Relaxed surfaces of Ac2SiMgN4 (P21/m)

Miller indices refer to the conventional cell with roughly a = 8.0 Å, b = 5.8 Å, c = 15.5 Å, beta = 97.5°. A slab's termination, or an adsorbate's site, needn't be the most stable one. Unless it was free, the lattice is the bulk crystal's, which may come from another functional.

A (001) slab (12 Ac, 6 Mg, 24 N and 6 Si atoms), relaxed in r2SCAN+rVV10 with the first 16 atoms held:
48
Lattice="5.7926 0 0 0 7.8575 0 0 0 30.3444" pbc="T T F"
Mg 4.344 5.379 13.104
Ac 4.344 2.141 13.615
N 1.448 1.79 13.946
N 4.344 7.375 13.932
N 0.061 4.356 14.004
N 2.835 4.356 14.004
Ac 1.448 6.745 14.192
Si 1.448 3.54 14.637
Si 4.344 7.615 15.698
Ac 4.344 4.44 16.14
N 4.344 1.483 16.202
N 1.448 3.707 16.441
N 2.979 6.78 16.4
N 5.71 6.78 16.4
Ac 1.448 1.108 16.769
Mg 1.448 5.803 17.266
Si 4.344 0.924 8.307
N 4.344 2.61 8.439
Ac 4.344 5.297 8.441
N 2.996 0.008 8.591
N 5.692 0.008 8.591
Ac 1.448 2.185 8.868
N 1.448 4.769 9.033
Mg 1.448 6.814 9.175
Mg 4.344 3.095 10.542
N 4.344 5.184 10.932
Ac 4.344 7.739 11.138
N 0.085 2.139 11.36
N 2.812 2.139 11.36
Ac 1.448 4.562 11.498
N 1.448 7.488 11.745
Si 1.448 1.377 12.088
Mg 4.344 2.028 18.271
Ac 4.344 6.684 18.835
N 4.344 4.049 19.068
N 0.068 1.061 19.196
N 2.828 1.061 19.196
Ac 1.448 3.466 19.35
N 1.448 6.348 19.422
Si 1.448 0.248 19.859
Si 4.344 4.343 20.94
N 4.344 6.061 21.308
Ac 4.344 1.178 21.355
N 2.921 3.512 21.515
N 5.767 3.512 21.515
N 1.448 0.47 21.627
Ac 1.448 5.837 21.923
Mg 1.448 2.41 22.224

A (001) slab (12 Ac, 6 Mg, 24 N and 6 Si atoms), relaxed in r2SCAN+rVV10:
48
Lattice="5.7926 0 0 0 7.8575 0 0 0 30.3322" pbc="T T F"
Mg 4.344 4.252 8.143
Ac 4.344 0.822 8.418
N 0.023 3.094 8.755
N 2.873 3.094 8.755
N 4.344 6.209 8.797
N 1.448 0.546 9.014
Ac 1.448 5.451 9.014
Si 1.448 2.282 9.356
Si 4.344 6.366 10.566
Ac 4.344 3.125 10.995
N 4.344 0.286 11.174
N 1.448 2.579 11.177
N 2.946 5.566 11.172
N 5.743 5.566 11.172
Ac 1.448 7.815 11.51
Mg 1.448 4.533 12.058
Si 4.344 0.68 13.085
N 4.344 2.407 13.492
Ac 4.344 5.409 13.616
N 2.981 7.753 13.781
N 5.708 7.753 13.781
Ac 1.448 2.12 14.114
N 1.448 4.715 14.174
Mg 1.448 6.813 14.67
Mg 4.344 3.086 15.662
N 4.344 5.183 16.159
Ac 4.344 7.779 16.218
N 0.085 2.145 16.551
N 2.811 2.145 16.551
Ac 1.448 4.489 16.717
N 1.448 7.491 16.84
Si 1.448 1.361 17.248
Mg 4.344 5.366 18.275
Ac 4.344 2.084 18.823
N 1.448 1.755 19.159
N 0.05 4.333 19.16
N 2.847 4.333 19.16
N 4.344 7.32 19.155
Ac 1.448 6.774 19.337
Si 1.448 3.532 19.766
Si 4.344 7.616 20.977
N 4.344 1.495 21.318
Ac 4.344 4.447 21.318
N 1.448 3.69 21.536
N 2.919 6.804 21.577
N 5.77 6.804 21.577
Ac 1.448 1.219 21.915
Mg 1.448 5.647 22.19

A (102) slab (24 Ac, 12 Mg, 48 N and 12 Si atoms), relaxed in r2SCAN+rVV10:
96
Lattice="5.7926 0 0 0 23.6017 0 0 0 29.5447" pbc="T T F"
Ac 1.448 7.941 8.176
N 4.344 8.396 8.401
N 0.012 6.288 9.602
N 2.885 6.288 9.602
Si 4.344 7.203 9.635
Mg 1.448 4.925 9.729
Ac 4.344 10.379 9.662
Ac 4.344 21.617 9.797
N 1.448 9.652 9.89
N 1.448 21.196 10.002
N 1.448 3.649 11.248
Ac 4.344 4.495 11.183
Si 1.448 22.377 11.243
N 2.9 23.313 11.216
N 5.789 23.313 11.216
Si 1.448 10.701 11.318
Mg 4.344 1.034 11.382
N 4.344 8.017 11.423
N 0.037 11.715 11.392
N 2.859 11.715 11.392
Ac 1.448 19.246 11.37
Ac 1.448 7.545 11.504
N 4.344 19.915 11.547
Mg 4.344 12.976 11.709
Ac 1.448 1.567 12.562
N 4.344 2.493 12.866
N 1.448 9.778 12.882
N 2.994 5.971 13.029
N 5.695 5.971 13.029
Si 4.344 7.058 13.019
Si 4.344 18.867 13.003
N 1.448 21.546 12.993
Mg 1.448 4.67 13.055
N 2.929 17.895 13.08
N 5.76 17.895 13.08
Ac 4.344 22.005 13.096
Ac 4.344 10.225 13.19
Ac 1.448 13.067 13.156
Mg 1.448 16.673 13.38
N 4.344 13.827 13.519
N 4.344 8.023 14.505
N 4.344 19.884 14.534
Si 1.448 22.525 14.547
Mg 4.344 1.287 14.608
Ac 4.344 16.086 14.572
N 0.065 23.562 14.621
N 2.831 23.562 14.621
Ac 4.344 4.412 14.717
Ac 1.448 7.367 14.827
Mg 1.448 10.492 14.937
N 2.961 11.819 14.923
N 5.727 11.819 14.923
N 1.448 3.756 15.04
Si 4.344 12.856 14.998
N 1.448 15.497 15.01
Ac 1.448 19.294 14.973
N 1.448 21.553 16.026
Mg 4.344 18.707 16.165
Ac 1.448 1.554 16.355
Ac 1.448 13.375 16.449
Ac 4.344 22.314 16.389
Si 1.448 4.721 16.526
N 0.098 5.808 16.515
N 2.799 5.808 16.515
Mg 4.344 7.109 16.49
Si 1.448 16.514 16.542
N 0.033 17.486 16.465
N 2.864 17.486 16.465
N 4.344 13.835 16.552
N 4.344 2.002 16.662
N 1.448 9.286 16.679
Ac 4.344 10.212 16.983
Mg 1.448 22.405 17.835
Ac 4.344 4.234 18.041
N 1.448 15.466 17.998
N 1.448 3.762 18.122
N 2.933 0.064 18.153
N 5.756 0.064 18.153
Si 4.344 1.078 18.227
Mg 1.448 10.746 18.163
Ac 4.344 16.135 18.175
N 4.344 8.13 18.296
N 0.004 12.068 18.329
N 2.893 12.068 18.329
Si 4.344 13.003 18.302
Ac 1.448 7.284 18.361
N 4.344 14.185 19.542
N 4.344 2.127 19.655
Ac 1.448 13.764 19.747
Mg 4.344 6.854 19.816
Ac 1.448 1.4 19.883
Si 1.448 4.576 19.91
N 2.908 5.491 19.943
N 5.781 5.491 19.943
N 1.448 3.383 21.144
Ac 4.344 3.838 21.369

A (101) slab (24 Ac, 12 Mg, 48 N and 12 Si atoms), relaxed in r2SCAN+rVV10:
96
Lattice="5.7926 0 0 0 18.4322 0 0 0 29.7761" pbc="T T F"
Ac 4.344 5.227 8.066
N 1.448 4.666 8.175
Ac 1.448 2.367 8.416
Ac 1.448 14.701 8.913
N 4.344 3.074 9.053
N 4.344 15.238 9.295
Si 1.448 5.38 9.738
N 2.913 0.696 9.792
N 5.776 0.696 9.792
Mg 1.448 11.523 9.795
Mg 1.448 17.853 9.798
N 2.901 6.295 9.957
N 5.788 6.295 9.957
N 0.011 12.9 9.952
N 2.886 12.9 9.952
Si 4.344 1.632 10.072
Si 4.344 13.817 10.244
Mg 4.344 7.512 10.493
Ac 4.344 17.06 10.889
N 1.448 9.968 10.998
N 1.448 16.203 11.023
Ac 4.344 10.838 11.133
N 1.448 4.15 11.188
Ac 4.344 4.518 11.37
N 4.344 2.044 11.831
Ac 1.448 7.653 11.804
Ac 1.448 1.621 11.885
Ac 1.448 13.689 12.098
N 4.344 14.11 12.131
N 4.344 8.463 12.304
Si 1.448 16.804 12.77
Si 1.448 4.571 13.024
Mg 1.448 10.541 12.987
N 0.087 17.839 13.047
N 2.809 17.839 13.047
N 2.99 11.815 13.241
N 5.699 11.815 13.241
Mg 4.344 0.662 13.398
N 0.06 5.529 13.361
N 2.836 5.529 13.361
Si 4.344 12.876 13.482
Mg 4.344 6.831 13.683
N 1.448 15.476 13.95
N 1.448 3.108 14.096
Ac 4.344 15.983 14.319
Ac 4.344 9.855 14.498
N 1.448 9.136 14.644
Ac 4.344 3.796 14.654
Ac 1.448 0.424 15.122
N 4.344 13.516 15.132
Ac 1.448 12.797 15.278
Ac 1.448 6.669 15.457
N 4.344 1.112 15.68
N 4.344 7.176 15.826
Mg 1.448 15.821 16.093
Si 1.448 9.776 16.294
Mg 1.448 3.558 16.378
N 2.957 17.123 16.415
N 5.732 17.123 16.415
N 0.094 10.837 16.535
N 2.802 10.837 16.535
N 2.983 4.813 16.729
N 5.706 4.813 16.729
Mg 4.344 12.111 16.789
Si 4.344 18.081 16.752
Si 4.344 5.847 17.006
N 1.448 14.189 17.472
N 1.448 8.542 17.645
Ac 4.344 8.962 17.678
N 1.448 2.175 17.945
Ac 4.344 2.599 17.891
Ac 4.344 14.998 17.972
Ac 1.448 18.134 18.406
N 4.344 0.069 18.588
Ac 1.448 11.814 18.643
N 4.344 6.448 18.754
N 4.344 12.683 18.778
Ac 1.448 5.592 18.887
Mg 1.448 15.14 19.284
Si 1.448 8.835 19.532
Si 1.448 2.588 19.704
N 2.907 9.751 19.824
N 5.782 9.751 19.824
N 0.005 16.357 19.819
N 2.891 16.357 19.819
N 0.017 3.523 19.984
N 2.88 3.523 19.984
Mg 4.344 4.799 19.978
Mg 4.344 11.129 19.981
Si 4.344 17.272 20.038
N 1.448 7.414 20.481
N 1.448 1.146 20.723
Ac 4.344 7.951 20.863
Ac 4.344 1.853 21.36
N 4.344 17.986 21.601
Ac 1.448 17.425 21.71

A (001) slab (24 Ac, 12 Mg, 48 N and 12 Si atoms), relaxed in r2SCAN+rVV10 with the first 52 atoms held:
96
Lattice="5.7926 0 0 0 7.8575 0 0 0 45.8932" pbc="T T F"
Ac 1.448 6.745 14.192
Si 1.448 3.54 14.637
Si 4.344 7.615 15.698
Ac 4.344 4.44 16.14
N 4.344 1.483 16.202
N 1.448 3.707 16.441
N 2.979 6.78 16.4
N 5.71 6.78 16.4
Ac 1.448 1.108 16.769
Mg 1.448 5.803 17.266
Mg 4.344 2.055 18.282
Ac 4.344 6.75 18.78
N 0.083 1.077 19.148
N 2.813 1.077 19.148
N 4.344 4.15 19.107
N 1.448 6.375 19.347
Ac 1.448 3.418 19.408
Si 1.448 0.243 19.85
Si 4.344 4.318 20.911
Ac 4.344 1.113 21.356
N 2.957 3.501 21.544
N 5.732 3.501 21.544
N 1.448 0.482 21.617
N 4.344 6.067 21.602
Ac 1.448 5.716 21.934
Mg 1.448 2.479 22.444
Si 4.344 6.487 23.449
N 4.344 0.368 23.847
Ac 4.344 3.383 23.993
N 2.977 5.715 24.173
N 5.712 5.715 24.173
Ac 1.448 0.076 24.496
N 1.448 2.684 24.549
Mg 1.448 4.776 25.084
Mg 4.344 1.04 26.013
N 4.344 3.133 26.548
Ac 4.344 5.741 26.601
N 0.081 0.101 26.924
N 2.816 0.101 26.924
Ac 1.448 2.434 27.104
N 1.448 5.449 27.25
Si 1.448 7.187 27.648
Mg 4.344 3.338 28.653
Ac 4.344 0.1 29.163
N 4.344 5.334 29.481
N 1.448 7.607 29.495
N 0.061 2.315 29.553
N 2.835 2.315 29.553
Ac 1.448 4.704 29.741
Si 1.448 1.499 30.186
Si 4.344 5.574 31.247
Ac 4.344 2.399 31.689
Si 4.344 0.918 8.317
N 4.344 2.604 8.45
Ac 4.344 5.292 8.45
N 2.996 0.003 8.598
N 5.693 0.003 8.598
Ac 1.448 2.177 8.878
N 1.448 4.764 9.038
Mg 1.448 6.808 9.175
Mg 4.344 3.09 10.551
N 4.344 5.176 10.939
Ac 4.344 7.733 11.157
N 0.085 2.138 11.373
N 2.812 2.138 11.373
Ac 1.448 4.561 11.499
N 1.448 7.489 11.757
Si 1.448 1.379 12.101
Mg 4.344 5.353 13.111
Ac 4.344 2.146 13.63
N 4.344 7.368 13.922
N 1.448 1.798 13.964
N 0.056 4.355 14.005
N 2.84 4.355 14.005
N 4.344 7.3 31.742
N 2.966 4.754 31.94
N 5.723 4.754 31.94
N 1.448 1.668 31.989
Ac 1.448 6.933 32.304
Mg 1.448 3.775 32.798
Mg 4.344 7.847 33.813
Ac 4.344 4.65 34.378
N 4.344 2.015 34.604
N 0.067 6.883 34.738
N 2.829 6.883 34.738
Ac 1.448 1.434 34.887
N 1.448 4.312 34.964
Si 1.448 6.07 35.4
Si 4.344 2.308 36.479
N 4.344 4.026 36.847
Ac 4.344 7.002 36.897
N 2.922 1.478 37.054
N 5.767 1.478 37.054
N 1.448 6.292 37.168
Ac 1.448 3.801 37.463
Mg 1.448 0.374 37.761

A (001) slab (24 Ac, 12 Mg, 48 N and 12 Si atoms), relaxed in r2SCAN+rVV10 with the first 52 atoms held:
96
Lattice="5.7926 0 0 0 7.8575 0 0 0 45.881" pbc="T T F"
N 1.448 4.725 14.167
Mg 1.448 6.817 14.702
Mg 4.344 3.081 15.631
N 4.344 5.173 16.165
Ac 4.344 7.782 16.219
N 0.081 2.142 16.541
N 2.816 2.142 16.541
Ac 1.448 4.475 16.721
N 1.448 7.49 16.868
Si 1.448 1.371 17.266
Mg 4.344 5.379 18.27
Ac 4.344 2.141 18.781
N 1.448 1.79 19.113
N 4.344 7.375 19.098
N 0.061 4.356 19.17
N 2.835 4.356 19.17
Ac 1.448 6.745 19.358
Si 1.448 3.54 19.803
Si 4.344 7.615 20.865
Ac 4.344 4.44 21.307
N 4.344 1.483 21.368
N 1.448 3.707 21.608
N 2.979 6.78 21.567
N 5.71 6.78 21.567
Ac 1.448 1.108 21.935
Mg 1.448 5.803 22.432
Mg 4.344 2.055 23.449
Ac 4.344 6.75 23.946
N 0.083 1.077 24.314
N 2.813 1.077 24.314
N 4.344 4.15 24.273
N 1.448 6.375 24.513
Ac 1.448 3.418 24.574
Si 1.448 0.243 25.016
Si 4.344 4.318 26.078
Ac 4.344 1.113 26.523
N 2.957 3.501 26.711
N 5.732 3.501 26.711
N 1.448 0.482 26.783
N 4.344 6.067 26.768
Ac 1.448 5.716 27.1
Mg 1.448 2.479 27.611
Si 4.344 6.487 28.615
N 4.344 0.368 29.013
Ac 4.344 3.383 29.16
N 2.977 5.715 29.34
N 5.712 5.715 29.34
Ac 1.448 0.076 29.662
N 1.448 2.684 29.716
Mg 1.448 4.776 30.25
Mg 4.344 1.04 31.18
N 4.344 3.133 31.714
Mg 4.344 4.251 8.145
Ac 4.344 0.822 8.423
N 0.024 3.094 8.759
N 2.873 3.094 8.759
N 4.344 6.209 8.797
N 1.448 0.545 9.021
Ac 1.448 5.452 9.015
Si 1.448 2.281 9.361
Si 4.344 6.366 10.566
Ac 4.344 3.125 10.998
N 4.344 0.285 11.179
N 1.448 2.579 11.182
N 2.946 5.566 11.172
N 5.742 5.566 11.172
Ac 1.448 7.81 11.518
Mg 1.448 4.535 12.059
Si 4.344 0.68 13.089
N 4.344 2.408 13.489
Ac 4.344 5.419 13.615
N 2.98 7.756 13.789
N 5.709 7.756 13.789
Ac 1.448 2.124 14.11
Ac 4.344 5.734 31.771
N 0.083 0.102 32.093
N 2.813 0.102 32.093
Ac 1.448 2.438 32.266
N 1.448 5.449 32.392
Si 1.448 7.178 32.792
Mg 4.344 3.322 33.823
Ac 4.344 0.048 34.363
N 0.05 2.292 34.709
N 2.846 2.292 34.709
N 4.344 5.279 34.699
N 1.448 7.573 34.702
Ac 1.448 4.732 34.883
Si 1.448 1.492 35.315
Si 4.344 5.576 36.52
Ac 4.344 2.405 36.867
N 4.344 7.312 36.86
N 1.448 1.649 37.084
N 2.92 4.763 37.122
N 5.769 4.763 37.122
Ac 1.448 7.035 37.459
Mg 1.448 3.606 37.737
